Relaxed structures from a DFT study of a vacancy of Si in ZrSiO4 (I41/amd)

They can include metastable forms and reference structures, such as a clean host or a free molecule. Learned potentials proposed many of the starting structures, and made any amorphous part.

A periodic cell (O120Si29Zr30, net moment 2 μB), relaxed in HSE06:
179
Lattice="-9.9233 3.3078 -8.9489 3.3078 9.9233 8.9489 9.9233 -3.3078 -8.9489" pbc="T T T"
O 0 1.221 -15.969
O 1.205 3.34 -14.471
O 1.182 -0.002 -13.811
Zr 3.292 -0.007 -13.391
Si -0.021 3.304 -13.419
O 3.314 2.098 -12.99
O -3.125 2.157 -12.622
O 0.005 2.096 -12.32
O -0.062 4.49 -12.304
Si 3.362 3.318 -11.943
O -2.505 2.659 -11.749
O 2.093 0.003 -11.498
O 4.524 0.01 -11.497
O 2.083 6.611 -11.519
O 4.557 3.317 -10.868
O 2.149 3.322 -10.85
O -4.55 3.332 -10.605
Zr 0.175 3.308 -10.45
Si 3.312 0.003 -10.425
Zr -6.506 3.319 -10.411
Si 3.295 6.62 -10.442
O 6.614 -1.188 -10.026
O -0.003 1.21 -10.035
O 6.625 1.246 -10.034
O 0.019 5.399 -10.035
O -3.252 1.217 -9.388
O 3.302 1.23 -9.369
O -3.256 5.382 -9.361
O 3.301 5.399 -9.374
O 3.281 7.83 -9.363
Si 6.617 0.033 -8.958
Si 0.004 6.619 -8.963
Zr -3.52 3.31 -8.928
Zr 3.351 3.315 -8.93
O -1.243 3.298 -8.736
O 5.414 3.402 -8.582
O -7.894 3.303 -8.497
O 1.204 3.295 -8.545
O -5.48 3.307 -8.366
O 1.217 0.005 -7.877
O 5.39 0.036 -7.902
O 7.839 0.032 -7.896
O -1.211 6.621 -7.891
O 1.213 6.601 -7.882
O 5.397 6.621 -7.882
Zr 3.314 -0.011 -7.45
Si -0.094 3.288 -7.55
Si 6.638 3.424 -7.528
Zr -3.308 6.608 -7.47
Zr 3.317 6.622 -7.46
Si -6.739 3.307 -7.38
O 3.333 2.095 -7.052
O 3.299 4.52 -7.054
O -3.332 2.082 -7.024
O -3.337 4.53 -7.015
O 3.28 8.705 -7.023
O 6.625 2.162 -6.551
O -0.087 2.083 -6.456
O -0.091 4.499 -6.465
O 6.628 4.578 -6.412
O 0.003 8.706 -6.388
O -6.713 4.532 -6.326
O 6.61 -2.077 -6.231
Zr 6.606 0.202 -5.983
Si -3.336 3.303 -5.959
Si 3.293 3.308 -5.973
Zr -6.623 6.621 -5.96
Zr -0.002 6.565 -6.017
Si 3.289 9.924 -5.958
Zr 6.617 6.611 -5.926
O 4.534 -0.049 -5.557
O -2.086 6.62 -5.565
O 2.082 6.591 -5.553
O 4.512 6.608 -5.551
O 8.692 -0.052 -5.537
O 2.104 0.013 -5.54
O -4.527 6.629 -5.548
O -4.549 3.306 -4.884
O -2.116 3.299 -4.891
O 2.057 3.293 -4.931
O 4.5 3.322 -4.903
O 8.719 3.307 -4.901
O -2.085 9.908 -4.891
O 2.073 9.923 -4.876
Si 3.333 0 -4.467
Zr 6.605 3.196 -4.505
Zr -0.019 3.275 -4.508
Si -3.301 6.624 -4.491
Si 3.301 6.592 -4.479
Zr -0.006 9.745 -4.48
O 6.601 1.263 -4.307
O -0.009 1.208 -4.076
O 0.011 5.353 -4.096
O 6.623 5.405 -4.052
O -6.603 7.841 -4.055
O 0.01 7.759 -4.085
O 6.624 7.837 -4.014
O -3.313 1.219 -3.391
O 3.329 1.22 -3.406
O -3.301 5.407 -3.422
O 3.303 5.384 -3.401
O 9.925 5.406 -3.395
O -3.286 7.84 -3.414
O 3.303 7.811 -3.406
Si 0.003 0.002 -2.977
Zr -3.31 3.315 -2.984
Zr 3.315 3.286 -2.983
Zr 9.903 3.33 -2.995
Si 0.022 6.543 -3
Si 6.627 6.596 -2.969
Zr -3.318 9.947 -2.973
Zr 3.319 9.887 -2.978
O -1.215 3.302 -2.577
O 1.214 3.295 -2.582
O 5.39 3.283 -2.558
O 7.838 3.278 -2.564
O -5.408 9.932 -2.562
O -1.189 9.93 -2.596
O 1.215 9.863 -2.579
O 1.205 0.005 -1.907
O -1.196 6.584 -1.945
O 1.231 6.59 -1.929
O 5.408 6.607 -1.895
O 7.837 6.605 -1.88
Si 0.005 3.303 -1.505
Si 6.614 3.276 -1.503
Zr -3.28 6.64 -1.527
Zr 3.325 6.596 -1.492
Zr 9.924 6.639 -1.465
Si 0.006 9.912 -1.49
O 3.284 2.099 -1.058
O 3.307 4.525 -1.064
O 9.924 4.537 -1.069
O -3.287 8.734 -1.09
O 3.319 8.702 -1.078
O -3.306 11.146 -1.069
O -0.006 2.101 -0.414
O 0.01 4.525 -0.435
O 6.609 4.502 -0.423
O -0.013 8.699 -0.426
O 6.612 8.71 -0.406
Zr -0.004 0.007 -0.013
Si 3.297 3.31 0.009
Zr 0.015 6.609 -0.013
Zr 6.621 6.604 0.009
Si -3.302 9.939 0.005
Si 3.31 9.917 -0.003
O 2.1 6.619 0.413
O 4.528 6.613 0.423
O -2.07 6.704 0.358
O 8.71 6.677 0.469
O 11.128 6.684 0.46
O 2.086 3.321 1.089
O 4.515 3.289 1.081
O 2.092 9.897 1.064
O -2.085 9.954 1.075
Zr -0.01 3.3 1.487
Si 3.311 6.617 1.491
Zr 0.003 9.923 1.497
Si 9.922 6.69 1.553
O -0.016 5.398 1.897
O 6.617 5.395 1.91
O 0.015 7.829 1.904
O 6.602 7.824 1.916
O 3.308 5.405 2.566
O 3.31 7.833 2.565
O -3.401 12.014 2.632
Si 0.003 6.612 2.975
Si 6.615 6.609 2.987
Zr 3.31 9.92 2.977
O -1.209 9.931 3.406
O 1.217 9.921 3.403
O 1.215 6.595 4.054
O 5.404 6.618 4.064
Zr 3.305 6.628 4.475
Si 0.003 9.929 4.481
O 3.301 8.71 4.892
O 6.654 8.703 5.547
O 2.078 9.933 7.037

A periodic cell (O120Si29Zr30, charge -1, net moment 1 μB), relaxed in HSE06:
179
Lattice="-9.9233 3.3078 -8.9489 3.3078 9.9233 8.9489 9.9233 -3.3078 -8.9489" pbc="T T T"
O -0.023 1.217 -15.995
Si -0.005 0.003 -14.922
O 1.214 3.289 -14.488
O 1.201 0.016 -13.832
Zr 3.295 0.024 -13.401
Si -0.01 3.326 -13.415
O -3.322 2.054 -13.246
O 3.331 2.108 -12.975
O -0.025 2.113 -12.336
O 0.121 4.537 -12.344
O -2.477 4.084 -12.015
Si 3.348 3.324 -11.911
O 2.087 0.014 -11.506
O 4.519 0.003 -11.503
O 2.114 6.625 -11.51
O -2.058 3.552 -10.91
O 2.139 3.309 -10.831
O 4.554 3.315 -10.825
O -4.602 3.288 -10.667
Si 3.303 0.003 -10.43
Zr -6.499 3.298 -10.406
Zr 0.08 3.308 -10.438
Si 3.33 6.609 -10.436
O 6.614 -1.241 -10.031
O 0.014 1.214 -10.027
O 6.618 1.189 -10.024
O 0.017 5.401 -10.031
O -3.262 1.209 -9.37
O 3.309 1.216 -9.353
O -3.299 5.431 -9.358
O 3.328 5.392 -9.361
O 3.32 7.82 -9.362
Zr -3.445 3.317 -9.062
Si 0.01 -0.002 -8.953
Si 6.617 -0.03 -8.951
Si 0.003 6.608 -8.95
Zr 3.327 3.303 -8.914
O -1.219 3.293 -8.617
O 5.414 3.216 -8.451
O -7.87 3.316 -8.496
O 1.221 3.312 -8.518
O -5.437 3.323 -8.397
O 1.225 0.001 -7.877
O 5.393 -0.028 -7.893
O 7.841 -0.024 -7.894
O -1.219 6.619 -7.889
O 1.22 6.599 -7.882
O 5.404 6.6 -7.859
Si -0.047 3.305 -7.493
Zr -3.309 6.597 -7.456
Zr 3.301 6.621 -7.453
Zr 3.322 0.001 -7.443
Si 6.624 3.21 -7.364
Si -6.686 3.326 -7.406
O -3.326 2.076 -7.028
O 3.297 2.095 -7.024
O -3.324 4.539 -7.032
O 3.32 4.522 -7.031
O 3.31 8.701 -7.034
O 6.619 -2.164 -6.545
O -0.03 2.093 -6.409
O -0.042 4.514 -6.404
O 6.626 4.501 -6.363
O 0.006 8.651 -6.417
O -6.68 4.54 -6.334
O 6.622 2.059 -6.178
Zr 0.016 0.004 -5.971
Si -3.329 3.309 -5.986
Si 3.307 3.31 -5.952
Zr 6.613 6.648 -5.984
Zr 6.623 -0.207 -5.95
Zr -6.622 6.627 -5.95
Zr -0.01 6.614 -5.947
O 8.716 0.057 -5.556
O 2.114 -0.008 -5.544
O 4.541 0.051 -5.546
O -4.531 6.624 -5.53
O -2.103 6.611 -5.546
O 2.094 6.593 -5.548
O 4.525 6.61 -5.54
O -4.541 3.315 -4.896
O -2.114 3.306 -4.899
O 2.085 3.313 -4.891
O 4.527 3.319 -4.88
O 8.717 3.302 -4.877
O -2.099 9.901 -4.908
O 2.092 9.921 -4.903
Si 3.336 -0.001 -4.46
Zr -0.02 3.308 -4.493
Si -3.31 6.619 -4.462
Si 3.304 6.608 -4.471
Zr -0.006 10.034 -4.504
Zr 6.624 3.45 -4.449
O 0.011 1.218 -4.076
O 6.602 5.446 -4.069
O -0.01 7.815 -4.059
O 6.607 7.856 -4.054
O -0.014 5.385 -4.045
O -6.6 7.842 -4.038
O -3.314 1.215 -3.42
O 3.317 1.226 -3.406
O -3.307 5.399 -3.39
O 3.311 5.394 -3.395
O 9.923 5.4 -3.416
O -3.303 7.827 -3.383
O 3.301 7.827 -3.403
Si 0.018 0.006 -2.992
Zr -3.314 3.304 -2.993
Zr 3.289 3.287 -2.971
Zr 9.955 3.305 -2.98
Si -0.009 6.618 -2.983
Si 6.606 6.659 -2.977
Zr -3.286 9.93 -2.983
Zr 3.287 9.929 -2.994
O -1.222 3.301 -2.572
O 1.207 3.313 -2.568
O 5.426 3.276 -2.608
O 7.83 3.359 -2.584
O -5.384 9.912 -2.564
O -1.221 9.93 -2.563
O 1.222 9.934 -2.571
O 1.205 0.002 -1.907
O -1.216 6.606 -1.886
O 1.209 6.609 -1.907
O 5.39 6.628 -1.916
O 7.827 6.624 -1.929
Si -0.008 3.311 -1.494
Si 6.616 3.307 -1.499
Zr -3.292 6.591 -1.456
Zr 3.294 6.618 -1.494
Zr 9.931 6.6 -1.524
Si 0.003 9.934 -1.507
O 3.306 2.112 -1.067
O 3.319 4.53 -1.068
O 9.93 4.504 -1.094
O 3.309 8.707 -1.078
O -3.323 11.106 -1.065
O -3.297 8.665 -1.034
O -0.007 2.096 -0.424
O -0.001 4.526 -0.418
O 6.584 4.536 -0.446
O -0.011 8.71 -0.429
O 6.607 8.703 -0.421
Zr 0.017 0 -0.035
Si 3.306 3.316 0.01
Zr -0.003 6.619 0.012
Zr 6.611 6.609 -0.005
Si -3.308 9.902 0.007
O 8.702 6.528 0.363
O 11.147 6.529 0.356
O 2.089 6.621 0.42
O 4.518 6.616 0.417
O -2.092 6.524 0.492
O 2.088 3.321 1.079
O 4.515 3.309 1.092
O -2.096 9.935 1.085
O 2.105 9.91 1.07
Si 9.929 6.502 1.417
Zr -0.005 3.31 1.495
Si 3.305 6.619 1.492
Zr 0.013 9.948 1.478
O 0.029 5.407 1.919
O 6.603 5.395 1.896
O -0.01 7.838 1.912
O 6.632 7.825 1.904
O 3.299 5.407 2.571
O 3.315 7.835 2.561
O -3.371 12.025 2.604
Si 0.008 6.625 2.987
Si 6.613 6.605 2.975
O -1.226 9.917 3.403
O 1.219 9.919 3.391
O 5.396 6.61 4.046
O 1.226 6.64 4.058
Zr 3.323 6.628 4.477
Si 0.001 9.924 4.458
O 3.321 8.714 4.88
O 6.625 8.691 5.535
O 2.085 9.928 7

A periodic cell (O120Si29Zr30, charge -4), relaxed in HSE06:
179
Lattice="-9.9233 3.3078 -8.9489 3.3078 9.9233 8.9489 9.9233 -3.3078 -8.9489" pbc="T T T"
O 0.019 1.225 -16.023
Si 0.012 0.011 -14.944
O 1.223 3.305 -14.497
O 1.241 0.009 -13.893
Zr 3.28 -0.004 -13.404
Si 0.003 3.318 -13.428
O -3.312 2.141 -13.011
O 3.313 2.097 -13.002
O 0.012 2.116 -12.354
O 0.007 4.535 -12.357
Si -3.312 3.323 -11.911
Si 3.307 3.308 -11.927
O 2.111 0.007 -11.53
O 4.537 -0.002 -11.493
O 2.078 6.617 -11.493
O -4.546 3.342 -10.871
O -2.077 3.343 -10.87
O 2.093 3.317 -10.855
O 4.521 3.298 -10.855
Si 3.299 0.003 -10.447
Zr -6.601 3.287 -10.438
Zr -0.021 3.293 -10.442
Si 3.316 6.613 -10.447
O 6.618 -1.217 -10.015
O 0.034 1.238 -10.01
O 6.609 1.214 -10.025
O 0.006 5.401 -10.025
O 3.304 1.217 -9.368
O -3.315 5.419 -9.35
O 3.311 5.398 -9.368
O 3.305 7.829 -9.375
O -3.307 1.321 -9.27
Si 0.015 0.003 -8.97
Zr 3.307 3.308 -8.952
Si 6.61 0.005 -8.947
Zr -3.309 3.176 -8.909
Si 0.005 6.61 -8.947
O -7.843 3.315 -8.524
O -5.424 3.32 -8.527
O -1.191 3.326 -8.524
O 1.233 3.322 -8.516
O 5.382 3.293 -8.516
O 1.236 0.005 -7.891
O 5.388 0.015 -7.888
O 7.828 0.011 -7.883
O -1.214 6.605 -7.883
O 1.227 6.6 -7.888
O 5.379 6.611 -7.891
Zr 3.297 -0.006 -7.461
Si -6.626 3.311 -7.452
Si 0.011 3.322 -7.45
Si 6.604 3.293 -7.45
Zr -3.304 6.588 -7.477
Zr 3.318 6.621 -7.461
O 3.33 8.71 -7.068
O -3.313 2.095 -6.954
O 3.301 2.093 -7.037
O -3.317 4.549 -6.987
O 3.314 4.522 -7.037
O 6.611 -2.048 -6.431
O 0.011 2.107 -6.376
O 6.608 2.081 -6.376
O -6.613 4.531 -6.384
O 0.007 4.534 -6.376
O 6.604 4.509 -6.376
O 0.004 8.664 -6.431
Zr 6.614 -0.041 -5.956
Si 3.307 3.308 -5.966
Zr -6.616 6.615 -5.966
Zr 6.656 6.614 -5.976
Zr 0.001 6.656 -5.956
Si -3.319 3.321 -5.936
O 2.081 0.007 -5.556
O 4.508 0.011 -5.556
O 8.711 0.006 -5.551
O -2.096 6.61 -5.551
O 2.107 6.604 -5.556
O 4.534 6.608 -5.556
O -4.531 6.618 -5.548
O -2.096 9.919 -4.978
O 2.095 9.928 -4.978
O -4.534 3.327 -4.857
O -2.095 3.33 -4.864
O 2.093 3.315 -4.895
O 4.522 3.301 -4.895
O 8.71 3.286 -4.864
Si 3.293 0.011 -4.481
Zr -0.006 3.318 -4.471
Zr 6.621 3.297 -4.471
Si -3.311 6.605 -4.479
Si 3.322 6.604 -4.481
Zr 0 9.923 -4.15
O -6.621 7.827 -4.053
O 0.004 7.782 -4.063
O 0.015 1.227 -4.044
O 6.61 1.236 -4.04
O 0.004 5.379 -4.04
O 6.6 5.388 -4.044
O 6.604 7.829 -4.049
O -3.307 1.211 -3.4
O 3.293 1.234 -3.416
O -3.316 5.388 -3.408
O 3.322 5.382 -3.416
O 9.922 5.404 -3.4
O -3.32 7.807 -3.405
O 3.326 7.806 -3.408
Si 0.005 0.005 -2.985
Zr -3.311 3.303 -2.978
Zr 3.307 3.308 -2.98
Zr 9.926 3.313 -2.978
Si 0.003 6.6 -2.962
Si 6.61 6.611 -2.985
Zr -3.176 9.922 -3.023
Zr 3.176 9.925 -3.023
O -1.321 9.924 -2.661
O 1.321 9.922 -2.661
O -1.214 3.305 -2.557
O 1.217 3.312 -2.564
O 5.398 3.304 -2.564
O 7.829 3.31 -2.557
O -5.419 9.916 -2.582
O 1.214 0.006 -1.906
O -1.231 6.581 -1.921
O 1.237 6.581 -1.922
O 5.401 6.609 -1.906
O 7.832 6.619 -1.917
Si 0.003 3.316 -1.484
Si 6.612 3.299 -1.484
Zr -3.287 6.631 -1.493
Zr 3.292 6.636 -1.489
Zr 9.923 6.615 -1.491
O 3.298 2.094 -1.077
O 3.317 4.522 -1.077
O 9.92 4.524 -1.066
O -3.342 8.686 -1.061
O 3.342 8.693 -1.062
O -3.343 11.154 -1.062
O -0.002 2.079 -0.439
O 0.007 4.504 -0.401
O 6.617 4.537 -0.439
O 6.618 8.71 -0.426
O -0.001 8.602 -0.322
Zr -0.005 0.003 -0.005
Si 3.307 3.308 -0.004
Zr 6.62 6.612 -0.005
Zr 0.001 6.747 0.04
Si -3.324 9.92 -0.021
O -2.117 6.597 0.425
O 2.116 6.603 0.422
O 4.535 6.608 0.425
O 8.712 6.616 0.417
O 11.134 6.615 0.417
O 2.096 3.302 1.071
O 4.519 3.313 1.071
O -2.142 9.919 1.08
O 2.141 9.927 1.08
Zr 0 9.923 1.168
Zr -0.004 3.335 1.472
Si 3.318 6.612 1.497
Si 9.923 6.615 1.522
O 6.596 5.39 1.874
O 6.593 7.828 1.881
O 0.009 5.374 1.962
O 0.004 7.828 1.995
O 3.305 5.393 2.565
O 3.313 7.827 2.568
O -3.314 12.019 2.568
Si 0.011 6.603 3.013
Si 6.602 6.604 2.953
Zr 3.267 9.925 2.973
O -1.26 9.919 3.448
O 1.259 9.928 3.448
O 5.374 6.606 4.004
O 1.225 6.596 4.092
Si 0 9.923 4.444
Zr 3.335 6.619 4.494
O 3.318 8.71 4.9
O 6.597 8.732 5.541
O 2.091 9.92 7.032

A periodic cell (O120Si29Zr30, net moment 2 μB), relaxed in DD-r2SCAN (25.7% exact exchange):
179
Lattice="-9.8774 3.2925 -8.9279 3.2925 9.8774 8.9279 9.8774 -3.2925 -8.9279" pbc="T T T"
O 0.005 1.212 -15.927
O 1.204 3.321 -14.431
O 1.181 -0.007 -13.783
Zr 3.28 -0.012 -13.36
Si -0.018 3.283 -13.387
O 3.3 2.082 -12.954
O -3.11 2.138 -12.595
O 0.008 2.081 -12.296
O -0.063 4.466 -12.28
Si 3.346 3.298 -11.914
O -2.484 2.637 -11.733
O 2.084 -0.001 -11.465
O 4.506 0.005 -11.465
O 2.074 6.575 -11.486
O 2.138 3.302 -10.829
O 4.537 3.297 -10.845
O -4.522 3.309 -10.589
Si 3.299 -0.002 -10.4
Zr -6.475 3.299 -10.389
Zr 0.17 3.289 -10.426
Si 3.282 6.584 -10.416
O 6.586 -1.188 -9.997
O -0.004 1.202 -10.005
O 6.596 1.237 -10.002
O 0.019 5.369 -10.005
O -3.23 1.208 -9.371
O 3.288 1.22 -9.351
O 3.286 5.368 -9.357
O -3.235 5.354 -9.343
O 3.268 7.79 -9.345
Si 6.589 0.027 -8.935
Zr -3.496 3.291 -8.911
Zr 3.335 3.294 -8.908
Si 0.006 6.585 -8.941
O -1.24 3.279 -8.707
O 5.39 3.38 -8.555
O -7.854 3.282 -8.473
O 1.198 3.275 -8.52
O -5.449 3.289 -8.346
O 1.214 0.002 -7.864
O 5.366 0.029 -7.886
O 7.805 0.025 -7.879
O -1.204 6.589 -7.876
O 1.211 6.567 -7.867
O 5.373 6.585 -7.867
Si -0.093 3.269 -7.53
Si 6.608 3.399 -7.506
Zr -3.29 6.573 -7.452
Zr 3.3 -0.016 -7.432
Si -6.702 3.287 -7.365
Zr 3.304 6.587 -7.442
O -3.312 2.068 -7.003
O 3.319 2.08 -7.029
O -3.316 4.506 -6.994
O 3.284 4.496 -7.032
O 3.266 8.659 -7
O 6.595 2.144 -6.534
O -0.089 4.476 -6.454
O -0.086 2.068 -6.445
O 6.599 4.552 -6.4
O 0.006 8.664 -6.376
O -6.679 4.507 -6.317
O 6.581 -2.067 -6.222
Zr 6.578 0.19 -5.962
Si 3.28 3.288 -5.959
Zr 0 6.533 -6.001
Si -3.318 3.284 -5.945
Zr -6.59 6.586 -5.946
Zr 6.588 6.576 -5.912
Si 3.277 9.874 -5.943
O 4.515 -0.057 -5.538
O 8.654 -0.063 -5.518
O 2.095 0.009 -5.521
O -4.505 6.594 -5.529
O -2.073 6.586 -5.545
O 2.073 6.557 -5.534
O 4.495 6.572 -5.532
O -4.527 3.287 -4.879
O -2.103 3.28 -4.884
O 2.048 3.273 -4.924
O 4.482 3.304 -4.895
O 8.68 3.29 -4.893
O -2.073 9.86 -4.883
O 2.065 9.876 -4.869
Si 3.319 -0.005 -4.455
Zr 6.576 3.18 -4.491
Zr -0.018 3.257 -4.497
Si -3.284 6.589 -4.479
Si 3.287 6.557 -4.467
Zr -0.004 9.701 -4.468
O 6.577 1.251 -4.286
O -0.006 1.199 -4.061
O 0.012 5.325 -4.081
O 0.011 7.722 -4.069
O 6.594 5.373 -4.036
O -6.571 7.801 -4.039
O 6.595 7.796 -4
O -3.295 1.211 -3.388
O 3.315 1.211 -3.403
O -3.284 5.377 -3.417
O 3.289 5.354 -3.397
O 9.883 5.377 -3.391
O -3.269 7.801 -3.41
O 3.29 7.773 -3.403
Si 0.007 -0.003 -2.97
Zr -3.292 3.296 -2.976
Zr 3.301 3.267 -2.976
Zr 9.859 3.31 -2.988
Si 0.023 6.51 -2.992
Si 6.598 6.561 -2.962
Zr 3.306 9.837 -2.971
Zr -3.301 9.896 -2.965
O -1.208 3.283 -2.564
O 1.211 3.277 -2.571
O 7.805 3.264 -2.552
O 1.212 9.815 -2.568
O -1.183 9.882 -2.583
O 5.366 3.265 -2.545
O -5.38 9.88 -2.55
O 1.205 0 -1.908
O -1.19 6.549 -1.944
O 1.227 6.556 -1.928
O 5.384 6.572 -1.896
O 7.804 6.57 -1.88
Si 0.006 3.284 -1.5
Si 6.586 3.259 -1.498
Zr -3.264 6.604 -1.521
Zr 3.311 6.561 -1.488
Zr 9.881 6.605 -1.462
Si 0.009 9.862 -1.486
O 3.27 2.084 -1.05
O 3.293 4.5 -1.055
O 9.882 4.513 -1.061
O -3.269 8.688 -1.08
O 3.306 8.656 -1.07
O -3.29 11.091 -1.061
O -0.003 2.086 -0.418
O 0.012 4.5 -0.438
O 6.58 4.479 -0.426
O -0.012 8.653 -0.43
O 6.584 8.664 -0.41
Zr -0.001 0.002 -0.012
Si 3.284 3.29 0.009
Zr 0.017 6.574 -0.012
Zr 6.593 6.569 0.01
Si -3.285 9.888 0.006
Si 3.296 9.867 -0.002
O 2.091 6.584 0.419
O 4.51 6.578 0.427
O -2.058 6.666 0.365
O 8.671 6.643 0.474
O 11.08 6.65 0.466
O 2.077 3.302 1.082
O 4.498 3.269 1.074
O 2.084 9.845 1.058
O -2.072 9.905 1.068
Zr -0.008 3.28 1.485
Si 3.298 6.582 1.488
Si 9.879 6.656 1.55
Zr 0.006 9.873 1.494
O -0.015 5.367 1.899
O 6.589 5.364 1.913
O 0.017 7.789 1.906
O 6.572 7.784 1.917
O 3.295 5.374 2.556
O 3.298 7.793 2.555
O -3.382 11.953 2.619
Si 0.004 6.577 2.968
Si 6.586 6.575 2.981
Zr 3.297 9.87 2.971
O -1.202 9.881 3.404
O 1.215 9.871 3.4
O 1.213 6.559 4.04
O 5.38 6.582 4.051
Zr 3.292 6.592 4.465
Si 0.006 9.88 4.471
O 3.288 8.664 4.886
O 6.622 8.657 5.53
O 2.072 9.883 7.016

A periodic cell (O120Si29Zr30, charge -1, net moment 1 μB), relaxed in DD-r2SCAN (25.7% exact exchange):
179
Lattice="-9.8774 3.2925 -8.9279 3.2925 9.8774 8.9279 9.8774 -3.2925 -8.9279" pbc="T T T"
O -0.021 1.216 -15.952
Si -0.002 0.006 -14.887
O 1.214 3.276 -14.449
O 1.2 0.019 -13.806
Zr 3.283 0.026 -13.372
Si -0.004 3.313 -13.385
O -3.298 2.052 -13.204
O 3.318 2.099 -12.94
O -0.022 2.105 -12.314
O 0.121 4.52 -12.32
O -2.473 4.087 -11.994
Zr -0.017 0.008 -11.915
Si 3.333 3.311 -11.883
O 2.08 0.017 -11.474
O 4.502 0.005 -11.471
O 2.106 6.598 -11.478
O -2.048 3.545 -10.896
O 2.128 3.297 -10.812
O 4.534 3.303 -10.805
O -4.577 3.278 -10.652
Si 3.29 0.007 -10.407
Zr -6.47 3.285 -10.384
Zr 0.077 3.297 -10.417
Si 3.317 6.582 -10.411
O 6.586 -1.233 -10
O 0.015 1.213 -9.999
O 6.589 1.188 -9.996
O 0.02 5.378 -10.003
O -3.241 1.206 -9.352
O 3.296 1.215 -9.338
O -3.28 5.411 -9.34
O 3.315 5.369 -9.345
O 3.308 7.788 -9.345
Zr -3.422 3.306 -9.048
Si 0.013 0.002 -8.933
Si 6.589 -0.026 -8.929
Zr 3.312 3.291 -8.894
Si 0.006 6.581 -8.93
O -1.216 3.282 -8.594
O -7.829 3.304 -8.472
O 1.216 3.301 -8.495
O 5.389 3.203 -8.426
O -5.405 3.309 -8.377
O 1.224 0.005 -7.865
O 5.37 -0.022 -7.878
O 7.808 -0.018 -7.879
O -1.211 6.594 -7.875
O 1.219 6.572 -7.869
O 5.381 6.571 -7.845
Si -0.047 3.294 -7.477
Zr 3.31 0.005 -7.426
Si -6.648 3.312 -7.391
Zr -3.29 6.571 -7.439
Zr 3.29 6.593 -7.435
Si 6.596 3.197 -7.348
O -3.306 2.068 -7.008
O 3.282 2.088 -7.003
O -3.303 4.522 -7.012
O 3.308 4.505 -7.009
O 3.299 8.663 -7.013
O 6.591 -2.147 -6.528
O -0.029 2.086 -6.401
O -0.041 4.499 -6.395
O 6.598 4.481 -6.35
O 0.009 8.615 -6.405
O -6.642 4.522 -6.327
O 6.594 2.048 -6.171
Zr 0.018 0.008 -5.958
Si -3.31 3.297 -5.973
Zr 6.586 6.617 -5.969
Zr 6.596 -0.197 -5.931
Si 3.294 3.298 -5.938
Zr -6.587 6.599 -5.937
Zr -0.007 6.588 -5.933
O 2.105 -0.005 -5.527
O 4.522 0.057 -5.527
O 8.68 0.064 -5.539
O -4.508 6.596 -5.512
O -2.089 6.585 -5.527
O 2.086 6.567 -5.529
O 4.509 6.581 -5.521
O -4.518 3.302 -4.891
O -2.1 3.294 -4.892
O 2.076 3.303 -4.885
O 4.51 3.305 -4.874
O 8.678 3.287 -4.871
O -2.086 9.858 -4.9
O 2.085 9.876 -4.897
Zr -0.018 3.297 -4.483
Si -3.292 6.592 -4.452
Si 3.292 6.58 -4.461
Zr -0.002 9.99 -4.49
Si 3.322 0.002 -4.449
Zr 6.596 3.429 -4.436
O 0.014 1.218 -4.062
O 6.575 5.419 -4.053
O -0.011 5.365 -4.031
O -6.568 7.809 -4.024
O -0.006 7.787 -4.043
O 6.58 7.822 -4.04
O -3.295 1.214 -3.416
O 3.299 1.225 -3.403
O -3.289 5.376 -3.387
O 3.299 5.371 -3.392
O 9.88 5.377 -3.412
O -3.286 7.795 -3.38
O 3.29 7.795 -3.4
Si 0.021 0.01 -2.985
Zr -3.296 3.292 -2.986
Zr 3.276 3.275 -2.963
Zr 9.912 3.294 -2.972
Si -0.006 6.593 -2.976
Si 6.579 6.629 -2.97
Zr -3.268 9.887 -2.976
O -1.215 3.29 -2.56
O 1.204 3.302 -2.557
O 5.403 3.263 -2.596
O 7.798 3.345 -2.571
O -5.356 9.869 -2.553
O -1.213 9.887 -2.551
O 1.221 9.888 -2.56
O 1.205 0.006 -1.908
O -1.209 6.579 -1.887
O 1.208 6.583 -1.908
O 5.367 6.601 -1.916
O 7.795 6.597 -1.929
Si -0.005 3.3 -1.491
Si 6.589 3.297 -1.495
Zr -3.275 6.563 -1.453
Zr 3.283 6.591 -1.49
Zr 9.888 6.574 -1.519
Si 0.006 9.892 -1.503
O 3.291 2.104 -1.059
O 3.308 4.514 -1.06
O 9.888 4.488 -1.085
O 3.298 8.67 -1.07
O -3.307 11.058 -1.058
O -3.279 8.627 -1.026
O -0.004 2.089 -0.428
O 0.002 4.51 -0.423
O 6.556 4.521 -0.45
O -0.009 8.671 -0.433
O 6.58 8.665 -0.425
Zr 0.02 0.004 -0.034
Si 3.294 3.304 0.009
Zr 0 6.592 0.012
Zr 6.584 6.583 -0.004
Si -3.29 9.86 0.008
O 8.665 6.503 0.369
O 11.099 6.504 0.363
O 2.081 6.594 0.424
O 4.501 6.59 0.422
O -2.079 6.495 0.496
O 2.081 3.309 1.071
O 4.498 3.297 1.083
O -2.082 9.891 1.077
O 2.098 9.866 1.062
Si 9.886 6.479 1.417
Zr -0.002 3.299 1.491
Si 3.293 6.592 1.489
Zr 0.016 9.905 1.474
O 0.033 5.384 1.92
O 6.576 5.373 1.897
O -0.008 7.806 1.914
O 6.606 7.794 1.906
O 3.303 7.804 2.55
O 3.286 5.385 2.559
O -3.351 11.971 2.591
Si 0.011 6.597 2.981
Si 6.586 6.578 2.969
O -1.218 9.874 3.4
O 1.218 9.876 3.389
O 1.223 6.613 4.044
O 5.374 6.582 4.031
Si 0.005 9.881 4.448
Zr 3.311 6.6 4.466
O 3.308 8.676 4.874
O 6.595 8.653 5.517
O 2.078 9.886 6.98
